Relaxed structures from a DFT study of a vacancy of Si next to interstitial F in Si (Fd-3m)

They can include metastable forms, forms that only their symmetry keeps from distorting, and reference structures, such as a clean host or a free molecule. Many lattices were held, and may come from another functional. Learned potentials proposed many of the starting structures, and made any amorphous part.

A supercell with the defect (1 F and 215 Si atoms, charge -1), relaxed in HSE06:
216
Lattice="16.3327 0 0 0 0 16.3327 0 -16.3327 0" pbc="T T T"
Si 11.576 -15.658 0.663
Si 0.687 -15.649 0.688
Si 6.155 -15.645 0.688
Si 3.428 -12.911 0.709
Si 8.86 -12.932 0.679
Si 14.295 -12.944 0.666
Si 0.69 -10.164 0.721
Si 6.132 -10.199 0.689
Si 11.575 -10.216 0.673
Si 3.402 -7.465 0.696
Si 8.849 -7.483 0.682
Si 14.291 -7.498 0.674
Si 0.678 -4.76 0.681
Si 6.12 -4.751 0.687
Si 11.563 -4.761 0.671
Si 3.401 -2.039 0.68
Si 8.852 -2.036 0.651
Si 14.292 -2.041 0.675
Si 10.214 -14.3 2.036
Si 15.653 -14.291 2.043
Si 7.494 -11.57 2.043
Si 12.933 -11.583 2.032
Si 10.209 -8.853 2.036
Si 4.762 -8.838 2.049
Si 7.477 -6.123 2.041
Si 12.924 -6.136 2.025
Si 10.186 -3.406 2.024
Si 15.65 -3.401 2.04
Si 2.044 -0.68 2.047
Si 7.489 -0.685 2.049
Si 12.926 -0.683 2.034
Si 4.789 -14.288 2.053
Si 2.049 -11.551 2.058
Si 15.65 -8.816 2.074
Si 2.036 -6.105 2.061
Si 4.753 -3.394 2.056
Si 3.415 -15.65 3.402
Si 8.844 -15.654 3.402
Si 14.288 -15.656 3.399
Si 0.685 -12.926 3.402
Si 6.137 -12.923 3.419
Si 11.571 -12.937 3.4
Si 3.403 -10.19 3.423
Si 8.848 -10.208 3.406
Si 14.292 -10.216 3.395
Si 6.116 -7.476 3.412
Si 11.564 -7.491 3.399
Si 0.672 -7.45 3.439
Si 8.828 -4.759 3.405
Si 14.282 -4.776 3.383
Si 3.386 -4.74 3.431
Si 0.672 -2.036 3.407
Si 6.097 -2.029 3.429
Si 11.545 -2.045 3.378
Si 12.895 -3.429 4.716
Si 2.052 -14.292 4.75
Si 7.489 -14.296 4.779
Si 12.931 -14.294 4.764
Si 4.766 -11.562 4.776
Si 10.207 -11.577 4.764
Si 15.655 -11.567 4.761
Si 12.926 -8.863 4.757
Si 2.037 -8.825 4.784
Si 7.478 -8.847 4.765
Si 4.75 -6.111 4.775
Si 10.19 -6.132 4.758
Si 15.636 -6.088 4.799
Si 2.019 -3.377 4.801
Si 7.463 -3.399 4.775
Si 4.711 -0.682 4.817
Si 10.198 -0.686 4.755
Si 15.64 -0.682 4.767
Si 6.112 -15.652 6.138
Si 11.559 -15.661 6.109
Si 0.69 -15.64 6.107
Si 3.401 -12.932 6.126
Si 8.856 -12.936 6.139
Si 14.297 -12.927 6.119
Si 0.681 -10.206 6.13
Si 6.121 -10.2 6.138
Si 11.565 -10.219 6.13
Si 3.386 -7.454 6.149
Si 8.829 -7.485 6.13
Si 14.282 -7.501 6.117
Si 11.552 -4.778 6.112
Si 6.087 -4.741 6.147
Si 14.237 -2.074 6.064
Si 8.839 -2.045 6.126
Si 0.644 -4.705 6.181
Si 3.294 -1.995 6.225
Si 12.923 -0.705 7.435
Si 4.736 -14.307 7.501
Si 10.23 -14.301 7.493
Si 15.653 -14.303 7.457
Si 2.04 -11.573 7.489
Si 7.479 -11.58 7.491
Si 12.937 -11.584 7.487
Si 10.19 -8.863 7.483
Si 4.754 -8.829 7.493
Si 15.65 -8.847 7.49
Si 12.898 -6.164 7.466
Si 2.017 -6.082 7.511
Si 7.463 -6.114 7.489
Si 4.706 -3.376 7.511
Si 10.204 -3.409 7.482
Si 15.55 -3.357 7.526
Si 7.479 -0.683 7.493
Si 1.821 -0.695 7.638
Si 14.546 -15.944 8.722
Si 8.86 -15.664 8.848
Si 0.676 -12.939 8.844
Si 3.403 -10.204 8.849
Si 14.294 -10.215 8.849
Si 11.547 -7.508 8.845
Si 8.837 -4.764 8.845
Si 14.236 -4.809 8.824
Si 11.588 -2.067 8.832
Si 3.348 -15.668 8.855
Si 11.678 -13.028 8.861
Si 6.117 -12.943 8.852
Si 8.86 -10.241 8.853
Si 0.67 -7.477 8.854
Si 6.094 -7.455 8.859
Si 3.278 -4.647 8.894
Si 6.104 -2.033 8.856
Si 0.054 -1.766 9.069
Si 13.133 -14.485 10.134
Si 7.493 -14.301 10.206
Si 2.12 -14.201 10.228
Si 10.266 -11.627 10.193
Si 15.665 -11.572 10.21
Si 4.797 -11.536 10.211
Si 12.928 -8.854 10.206
Si 2.044 -8.84 10.208
Si 7.491 -8.839 10.202
Si 4.703 -6.061 10.205
Si 10.193 -6.137 10.205
Si 15.638 -6.116 10.207
Si 12.919 -3.452 10.207
Si 7.479 -3.396 10.206
Si 1.797 -3.219 10.194
Si 4.737 -0.672 10.214
Si 10.238 -0.696 10.194
F 16.172 -16.244 10.907
Si 14.514 -2.139 11.303
Si 11.664 -15.702 11.527
Si 14.329 -12.979 11.545
Si 6.122 -15.654 11.567
Si 8.882 -12.957 11.56
Si 3.46 -12.866 11.6
Si 0.687 -10.201 11.572
Si 6.157 -10.197 11.576
Si 11.578 -10.227 11.564
Si 3.41 -7.481 11.57
Si 8.842 -7.489 11.569
Si 14.287 -7.487 11.566
Si 0.675 -4.762 11.579
Si 11.551 -4.786 11.563
Si 6.11 -4.749 11.568
Si 3.344 -2.026 11.552
Si 8.86 -2.042 11.559
Si 0.895 -15.392 11.817
Si 13.11 -0.765 12.763
Si 4.789 -14.278 12.943
Si 10.27 -14.332 12.891
Si 7.52 -11.579 12.922
Si 12.949 -11.605 12.9
Si 10.213 -8.855 12.922
Si 4.787 -8.832 12.931
Si 15.653 -8.844 12.928
Si 2.045 -6.126 12.924
Si 7.485 -6.111 12.924
Si 12.928 -6.126 12.929
Si 4.731 -3.385 12.911
Si 10.226 -3.397 12.924
Si 15.628 -3.425 12.919
Si 7.494 -0.682 12.919
Si 2.064 -11.53 12.952
Si 2.102 -0.66 13.013
Si 15.693 -14.17 13.058
Si 14.322 -15.68 14.247
Si 11.662 -2.029 14.211
Si 8.881 -15.662 14.265
Si 3.449 -15.62 14.347
Si 6.155 -12.925 14.297
Si 11.586 -12.948 14.274
Si 3.426 -10.178 14.308
Si 8.86 -10.211 14.291
Si 14.296 -10.223 14.275
Si 0.682 -7.481 14.29
Si 6.135 -7.47 14.298
Si 11.57 -7.491 14.286
Si 3.398 -4.76 14.287
Si 14.293 -4.773 14.3
Si 8.852 -4.75 14.285
Si 0.666 -2.048 14.281
Si 6.113 -2.035 14.275
Si 0.726 -12.837 14.385
Si 7.52 -14.299 15.642
Si 12.948 -14.32 15.62
Si 10.223 -11.581 15.641
Si 12.933 -8.86 15.638
Si 10.206 -6.125 15.644
Si 2.036 -3.398 15.646
Si 7.475 -3.396 15.64
Si 12.933 -3.404 15.641
Si 10.254 -0.696 15.605
Si 2.064 -14.268 15.693
Si 4.782 -11.562 15.656
Si 15.655 -11.515 15.706
Si 2.048 -8.826 15.664
Si 7.493 -8.845 15.652
Si 4.762 -6.112 15.657
Si 15.652 -6.131 15.657
Si 4.791 -0.675 15.679
Si 15.663 -0.679 15.652
